Relaxed structures: P63mc MoN(10-10) on Fd-3m Si(110)

2 cells of MoN(10-10) on 3 of Si(110), with [0001] along [001]; the film is strained by +0.5% and −3.7% in the plane and +2.5% along its normal. The learned potential PET-MAD placed the film on the substrate, for up to three pairs of terminations. DFT then relaxed up to 6 Å on each side of the interface, with the rest of the substrate held and the rest of the film rigid, and the same atoms of each slab alone.

The strained slab of P63mc MoN(10-10) alone (48 Mo and 48 N atoms), relaxed in r2SCAN+rVV10:
96
Lattice="0 5.431 0 -11.5209 0 0 0 0 28" pbc="T T F"
N -6.721 5.098 6.983
N -0.961 5.098 6.983
N -9.601 5.234 6.95
N -3.84 5.234 6.95
Mo -10.87 3.829 7.619
Mo -5.11 3.83 7.619
Mo -8.354 3.804 7.724
Mo -2.593 3.804 7.724
Mo -8.012 1.016 7.772
Mo -2.252 1.017 7.773
Mo -11.164 1.053 7.793
Mo -5.403 1.053 7.793
N -9.61 2.372 8.512
N -3.85 2.373 8.512
N -6.735 2.533 8.503
N -0.975 2.534 8.503
N -11.073 4.97 9.383
N -5.313 4.969 9.383
N -8.182 5.134 9.397
N -2.421 5.134 9.397
Mo -9.722 1.031 10.087
Mo -3.961 1.031 10.087
Mo -6.667 1.054 10.052
Mo -0.906 1.054 10.052
Mo -6.822 3.748 10.312
Mo -1.062 3.748 10.312
Mo -9.541 3.758 10.289
Mo -3.781 3.758 10.289
N -8.18 2.26 11.049
N -2.42 2.26 11.049
N -11.065 2.352 11.069
N -5.304 2.352 11.069
N -9.62 5.194 11.921
N -6.737 5.236 11.856
N -3.86 5.194 11.921
N -0.976 5.236 11.856
Mo -11.105 3.791 12.568
Mo -8.143 3.775 12.575
Mo -5.344 3.791 12.568
Mo -2.382 3.775 12.575
Mo -11.1 1.074 12.895
Mo -8.139 1.058 12.888
Mo -5.339 1.074 12.895
Mo -2.378 1.058 12.888
N -9.623 2.501 13.57
N -6.735 2.526 13.623
N -3.863 2.501 13.57
N -0.975 2.526 13.623
N -11.065 5.031 14.405
N -8.152 4.956 14.407
N -5.305 5.031 14.405
N -2.392 4.956 14.407
Mo -9.55 1.008 15.102
Mo -6.782 1.016 15.136
Mo -3.79 1.008 15.102
Mo -1.021 1.016 15.136
Mo -9.665 3.732 15.412
Mo -6.669 3.724 15.447
Mo -3.904 3.732 15.412
Mo -0.908 3.724 15.447
N -11.047 2.251 16.136
N -8.171 2.346 16.143
N -5.286 2.251 16.136
N -2.411 2.346 16.143
N -9.608 5.248 16.944
N -6.742 5.175 16.95
N -3.847 5.248 16.944
N -0.982 5.175 16.95
Mo -10.993 3.761 17.678
Mo -5.232 3.761 17.678
Mo -8.245 3.781 17.75
Mo -2.485 3.781 17.75
Mo -11.118 1.016 17.943
Mo -8.105 1.032 17.922
Mo -5.357 1.016 17.943
Mo -2.344 1.032 17.922
N -9.619 2.399 18.618
N -3.858 2.399 18.618
N -6.734 2.511 18.647
N -0.974 2.511 18.647
N -11.066 4.988 19.511
N -5.306 4.988 19.511
N -8.184 5.122 19.536
N -2.423 5.122 19.536
Mo -9.732 1.049 20.209
Mo -6.65 1.03 20.222
Mo -3.971 1.049 20.209
Mo -0.889 1.03 20.222
Mo -9.493 3.647 20.266
Mo -3.733 3.647 20.266
Mo -6.891 3.654 20.347
Mo -1.13 3.654 20.347
N -8.196 2.251 21.003
N -2.436 2.251 21.003
N -11.067 2.466 20.988
N -5.307 2.466 20.988

The interface (6 H, 48 Mo, 48 N and 72 Si atoms), relaxed in r2SCAN+rVV10:
174
Lattice="0 5.431 0 -11.5209 0 0 0 0 51.2" pbc="T T F"
H -11.513 2.223 6.686
H -7.673 2.223 6.686
H -3.832 2.223 6.686
H -9.589 4.58 6.686
H -5.749 4.58 6.686
H -1.909 4.58 6.686
Si -9.593 0.02 7.902
Si -5.753 0.02 7.902
Si -1.913 0.02 7.902
Si -11.513 1.355 7.903
Si -7.672 1.355 7.903
Si -3.832 1.355 7.903
Si -11.515 2.723 9.802
Si -7.675 2.723 9.802
Si -3.834 2.723 9.802
Si -9.594 4.077 9.801
Si -5.754 4.077 9.801
Si -1.914 4.077 9.801
Si -9.599 0.004 11.716
Si -5.758 0.004 11.716
Si -1.918 0.004 11.716
Si -11.517 1.359 11.715
Si -7.677 1.359 11.715
Si -3.836 1.359 11.715
Si -7.681 2.716 13.629
Si -3.84 2.716 13.629
Si 0 2.716 13.629
Si -9.601 4.073 13.629
Si -5.76 4.073 13.629
Si -1.92 4.073 13.629
Si -9.601 0 15.549
Si -5.76 0 15.549
Si -1.92 0 15.549
Si -7.681 1.358 15.549
Si -3.84 1.358 15.549
Si 0 1.358 15.549
Si -7.681 2.716 17.47
Si -3.84 2.716 17.47
Si 0 2.716 17.47
Si -9.601 4.073 17.47
Si -5.76 4.073 17.47
Si -1.92 4.073 17.47
Si -9.601 0 19.39
Si -5.76 0 19.39
Si -1.92 0 19.39
Si -7.681 1.358 19.39
Si -3.84 1.358 19.39
Si 0 1.358 19.39
Si -7.681 2.716 21.31
Si -3.84 2.716 21.31
Si 0 2.716 21.31
Si -9.601 4.073 21.31
Si -5.76 4.073 21.31
Si -1.92 4.073 21.31
Si -9.601 0 23.23
Si -5.76 0 23.23
Si -1.92 0 23.23
Si -7.681 1.358 23.23
Si -3.84 1.358 23.23
Si 0 1.358 23.23
Si 0.001 2.771 25.082
Si -9.581 4.07 25.139
Si -1.942 4.064 25.132
Si -7.668 2.698 25.168
Si -3.862 2.702 25.162
Si -5.767 4.082 25.206
Si -0.006 1.406 26.94
Si -9.644 0.041 27.008
Si -1.883 0.039 26.995
Si -7.668 1.326 27.086
Si -3.857 1.327 27.077
Si -5.761 5.374 27.213
Si -0.003 2.673 28.901
Si -8.092 2.648 28.963
Si -3.443 2.65 28.956
Si -9.737 4.277 29
Si -1.805 4.291 28.992
Si -5.758 4.401 29.389
N -0.008 1.582 30.308
N -8.608 1.745 30.407
N -2.941 1.751 30.401
N -5.779 1.506 30.538
Mo -7.023 3.067 31.165
Mo -4.527 3.06 31.16
Mo -1.261 3.066 31.228
Mo -9.934 0.314 31.296
Mo -1.601 0.331 31.27
Mo -10.271 3.049 31.266
Mo -7.246 0.344 31.381
Mo -4.277 0.345 31.411
N -8.636 4.281 32.1
N -2.9 4.285 32.091
N -0.013 4.475 32.09
N -5.765 4.399 32.207
N -10.077 1.73 32.926
N -1.464 1.838 32.923
N -4.329 1.779 32.954
N -7.217 1.89 32.969
Mo -8.569 0.357 33.608
Mo -2.801 0.361 33.607
Mo -0.111 0.376 33.626
Mo -5.863 0.4 33.665
Mo -11.448 3.075 33.892
Mo -8.741 3.079 33.917
Mo -2.966 3.088 33.919
Mo -5.688 3.105 33.98
N -1.428 4.498 34.646
N -10.107 4.583 34.619
N -4.32 4.591 34.644
N -7.208 4.5 34.665
N -8.629 1.585 35.459
N -2.868 1.588 35.457
N -5.764 1.66 35.486
N -0.004 1.664 35.456
Mo -10.021 3.06 36.153
Mo -7.252 3.068 36.186
Mo -4.261 3.06 36.153
Mo -1.492 3.068 36.186
Mo -7.14 0.345 36.498
Mo -1.379 0.345 36.498
Mo -10.135 0.353 36.463
Mo -4.375 0.353 36.463
N -11.505 4.295 37.193
N -5.745 4.295 37.193
N -8.657 4.37 37.195
N -2.897 4.37 37.195
N -7.214 1.839 38.03
N -1.454 1.839 38.03
N -10.087 1.864 37.977
N -4.326 1.864 37.977
Mo -11.493 0.396 38.712
Mo -8.695 0.412 38.705
Mo -5.733 0.396 38.712
Mo -2.935 0.412 38.705
Mo -11.49 3.11 39.026
Mo -8.69 3.126 39.032
Mo -5.729 3.11 39.026
Mo -2.93 3.126 39.032
N -7.216 4.533 39.715
N -1.455 4.533 39.715
N -10.084 4.568 39.754
N -4.324 4.568 39.754
N -5.76 1.583 40.547
N 0 1.583 40.547
N -8.646 1.673 40.539
N -2.886 1.673 40.539
Mo -10.153 3.08 41.281
Mo -7.134 3.066 41.322
Mo -4.393 3.08 41.281
Mo -1.373 3.066 41.322
Mo -10.008 0.39 41.542
Mo -7.283 0.379 41.513
Mo -4.248 0.39 41.542
Mo -1.523 0.379 41.513
N -5.764 4.45 42.216
N -0.004 4.45 42.216
N -8.64 4.311 42.252
N -2.88 4.311 42.252
N -7.192 1.736 43.115
N -1.432 1.736 43.115
N -10.071 1.858 43.107
N -4.311 1.858 43.107
Mo -11.408 0.365 43.802
Mo -8.728 0.397 43.805
Mo -5.648 0.365 43.802
Mo -2.967 0.397 43.805
Mo -5.877 3.199 43.864
Mo -0.117 3.199 43.864
Mo -8.482 3.199 43.974
Mo -2.721 3.199 43.974
N -10.066 4.388 44.59
N -4.306 4.388 44.59
N -7.178 4.604 44.601
N -1.417 4.604 44.601

The strained slab of P63mc MoN(10-10) alone (48 Mo and 48 N atoms), relaxed in r2SCAN+rVV10:
96
Lattice="0 5.431 0 -11.5209 0 0 0 0 28" pbc="T T F"
N -5.778 1.548 6.958
N -0.017 1.548 6.957
N -8.661 1.687 6.985
N -2.9 1.687 6.985
Mo -7.056 2.949 7.615
Mo -1.295 2.949 7.615
Mo -10.29 2.976 7.717
Mo -4.53 2.976 7.717
Mo -9.951 0.327 7.772
Mo -7.342 0.296 7.792
Mo -4.19 0.327 7.772
Mo -1.581 0.296 7.792
N -8.672 4.246 8.51
N -2.912 4.246 8.51
N -5.789 4.414 8.498
N -0.029 4.414 8.498
N -10.113 1.647 9.402
N -4.352 1.647 9.402
N -7.249 1.808 9.381
N -1.488 1.808 9.381
Mo -8.603 0.297 10.056
Mo -5.896 0.316 10.078
Mo -2.842 0.297 10.056
Mo -0.136 0.316 10.078
Mo -11.482 3.022 10.273
Mo -8.743 3.032 10.315
Mo -5.721 3.022 10.273
Mo -2.982 3.032 10.315
N -10.125 4.514 11.039
N -4.365 4.514 11.039
N -7.227 4.437 11.073
N -1.466 4.437 11.073
N -8.665 1.524 11.886
N -2.905 1.524 11.886
N -5.804 1.615 11.881
N -0.044 1.615 11.881
Mo -10.06 2.998 12.554
Mo -7.292 3.006 12.587
Mo -4.3 2.998 12.554
Mo -1.531 3.006 12.587
Mo -10.175 0.291 12.864
Mo -7.179 0.283 12.898
Mo -4.414 0.291 12.864
Mo -1.419 0.283 12.898
N -5.784 4.232 13.594
N -0.024 4.232 13.594
N -8.697 4.308 13.596
N -2.936 4.308 13.596
N -10.126 1.802 14.377
N -7.254 1.777 14.431
N -4.366 1.802 14.377
N -1.493 1.777 14.431
Mo -5.772 0.333 15.113
Mo -0.012 0.333 15.113
Mo -8.735 0.35 15.106
Mo -2.974 0.35 15.106
Mo -5.769 3.048 15.427
Mo -0.008 3.048 15.427
Mo -8.73 3.064 15.433
Mo -2.969 3.064 15.433
N -7.255 4.471 16.116
N -1.495 4.471 16.116
N -10.124 4.506 16.155
N -4.363 4.506 16.155
N -5.8 1.521 16.947
N -0.039 1.521 16.947
N -8.686 1.611 16.94
N -2.925 1.611 16.94
Mo -10.193 3.018 17.682
Mo -7.173 3.004 17.723
Mo -4.432 3.018 17.682
Mo -1.413 3.004 17.723
Mo -10.048 0.328 17.943
Mo -7.322 0.317 17.914
Mo -4.287 0.328 17.943
Mo -1.562 0.317 17.914
N -5.804 4.388 18.616
N -0.044 4.388 18.616
N -8.68 4.249 18.653
N -2.919 4.249 18.653
N -7.231 1.673 19.516
N -1.471 1.673 19.516
N -10.111 1.795 19.508
N -4.35 1.795 19.508
Mo -11.447 0.303 20.203
Mo -8.767 0.334 20.206
Mo -5.687 0.303 20.203
Mo -3.007 0.334 20.206
Mo -5.917 3.137 20.264
Mo -0.156 3.137 20.264
Mo -8.521 3.137 20.374
Mo -2.761 3.137 20.374
N -10.106 4.326 20.991
N -4.345 4.326 20.991
N -7.217 4.542 21.002
N -1.456 4.542 21.002
